Relaxed crystal structures

RbBaSbO4 (Pnma), relaxed in r2SCAN:
{"group": "Pnma", "cell": {"a": 8.032, "b": 6.297, "c": 10.737}, "sites": [["Rb", "4c", 0.66, 0.25, 0.4237], ["Ba", "4c", 1.0039, 0.25, 0.7079], ["Sb", "4c", 0.2184, 0.25, 0.4171], ["O", "4c", -0.0109, 0.25, 0.4472], ["O", "4c", 0.3278, 0.25, 0.5727], ["O", "8d", 0.278, 0.0056, 0.3262]]}

RbBaSbO4 (P212121), relaxed in r2SCAN:
{"group": "P2_12_12_1", "cell": {"a": 6.31, "b": 7.999, "c": 10.719}, "sites": [["Rb", "4a", 0.0138, 0.0819, 0.0755], ["Ba", "4a", 0.0192, 0.2465, 0.708], ["Sb", "4a", 0.0155, 0.5307, 0.0837], ["O", "4a", -0.0006, 0.9192, 0.5711], ["O", "4a", 0.1, 0.7513, 0.0497], ["O", "4a", 0.2403, 0.4474, 0.1814], ["O", "4a", 0.2383, 0.9972, 0.3273]]}

BaBAsO5 (P3121), relaxed in r2SCAN:
{"group": "P3_121", "cell": {"a": 7.32, "c": 7.122}, "sites": [["Ba", "3a", 0.6095, 0, "1/3"], ["As", "3b", 0.6049, 0, "5/6"], ["B", "3a", 0.0963, 0, "1/3"], ["O", "3b", 0.0285, 0, "5/6"], ["O", "6c", 0.3225, 0.1787, 0.3563], ["O", "6c", 0.5846, 0.4338, 0.6484]]}

Rb5Ba3WSb3O16 (P1), relaxed in r2SCAN:
{"group": "P1", "cell": {"a": 6.324, "b": 8.043, "c": 10.814, "alpha": 89.64, "beta": 89.72, "gamma": 89.67}, "sites": [["Rb", "1a", 0.0138, 0.0819, 0.0755], ["Rb", "1a", 0.4842, 0.9231, 0.5634], ["Rb", "1a", 0.9769, 0.608, 0.4201], ["Rb", "1a", 0.5149, 0.4362, 0.915], ["Rb", "1a", 0.4832, 0.7709, 0.2034], ["Ba", "1a", 0.0188, 0.2584, 0.6993], ["Ba", "1a", 0.9743, 0.7657, 0.7797], ["Ba", "1a", 0.5198, 0.262, 0.29], ["W", "1a", 0.0133, 0.5321, 0.0743], ["Sb", "1a", 0.4824, 0.4758, 0.5809], ["Sb", "1a", 0.9852, 0.0566, 0.4137], ["Sb", "1a", 0.5159, 0.9883, 0.9086], ["O", "1a", 1.0035, 0.9389, 0.5655], ["O", "1a", 0.5099, 0.1089, 0.0575], ["O", "1a", -0.0023, 0.4389, 0.9249], ["O", "1a", 0.4953, 0.5778, 0.4244], ["O", "1a", 0.0645, 0.7462, 0.0511], ["O", "1a", 0.4039, 0.2539, 0.554], ["O", "1a", 0.9051, 0.2769, 0.4502], ["O", "1a", 0.5986, 0.7655, 0.9298], ["O", "1a", 0.2298, 0.444, 0.1562], ["O", "1a", 0.2547, 0.5609, 0.6764], ["O", "1a", 0.7589, 0.9772, 0.32], ["O", "1a", 0.7353, 0.0717, 0.8069], ["O", "1a", 0.2344, 1.0287, 0.3215], ["O", "1a", 0.2515, 0.0157, 0.8298], ["O", "1a", 0.7762, 0.4928, 0.159], ["O", "1a", 0.7339, 0.5175, 0.6691]]}

Ba6SbO4(AsO4)3 (R3m), relaxed in r2SCAN:
{"group": "R3m", "cell": {"a": 5.856, "c": 42.654}, "sites": [["Ba", "3a", 0, 0, 0], ["Ba", "3a", 0, 0, 0.4989], ["Ba", "3a", 0, 0, 0.1012], ["Ba", "3a", 0, 0, 0.397], ["Ba", "3a", 0, 0, 0.6035], ["Ba", "3a", 0, 0, 0.8983], ["Sb", "3a", 0, 0, 0.2033], ["As", "3a", 0, 0, 0.2968], ["As", "3a", 0, 0, 0.7034], ["As", "3a", 0, 0, 0.7962], ["O", "3a", 0, 0, 0.1596], ["O", "3a", 0, 0, 0.3363], ["O", "3a", 0, 0, 0.6639], ["O", "3a", 0, 0, 0.836], ["O", "9b", 0.1735, 0.8265, 0.2181], ["O", "9b", 0.1581, 0.8419, 0.7166], ["O", "9b", 0.8422, 0.1578, 0.2833], ["O", "9b", 0.8422, 0.1578, 0.7827]]}

Ba6V3SbO16 (R3m), relaxed in r2SCAN:
{"group": "R3m", "cell": {"a": 5.862, "c": 42.732}, "sites": [["Ba", "3a", 0, 0, 0], ["Ba", "3a", 0, 0, 0.4983], ["Ba", "3a", 0, 0, 0.101], ["Ba", "3a", 0, 0, 0.3973], ["Ba", "3a", 0, 0, 0.6028], ["Ba", "3a", 0, 0, 0.8986], ["Sb", "3a", 0, 0, 0.2031], ["V", "3a", 0, 0, 0.2966], ["V", "3a", 0, 0, 0.7034], ["V", "3a", 0, 0, 0.7961], ["O", "3a", 0, 0, 0.1595], ["O", "3a", 0, 0, 0.3363], ["O", "3a", 0, 0, 0.6638], ["O", "3a", 0, 0, 0.8361], ["O", "9b", 0.1734, 0.8266, 0.2179], ["O", "9b", 0.1599, 0.8401, 0.7166], ["O", "9b", 0.8405, 0.1595, 0.2831], ["O", "9b", 0.841, 0.159, 0.7823]]}

Ba9V4Sb2O24 (P-3m1), relaxed in r2SCAN:
{"group": "P-3m1", "cell": {"a": 5.885, "c": 21.361}, "sites": [["Ba", "1a", 0, 0, 0], ["Ba", "2d", "1/3", "2/3", 0.6647], ["Ba", "2c", 0, 0, 0.2072], ["Ba", "2d", "1/3", "2/3", 0.8659], ["Ba", "2d", "1/3", "2/3", 0.4627], ["Sb", "2d", "1/3", "2/3", 0.0738], ["V", "2c", 0, 0, 0.4086], ["V", "2d", "1/3", "2/3", 0.262], ["O", "2d", "1/3", "2/3", 0.9859], ["O", "2c", 0, 0, 0.3293], ["O", "2d", "1/3", "2/3", 0.3413], ["O", "6i", 0.161, 0.839, 0.1041], ["O", "6i", 0.8405, 0.1595, 0.435], ["O", "6i", 0.4924, 0.5076, 0.2352]]}
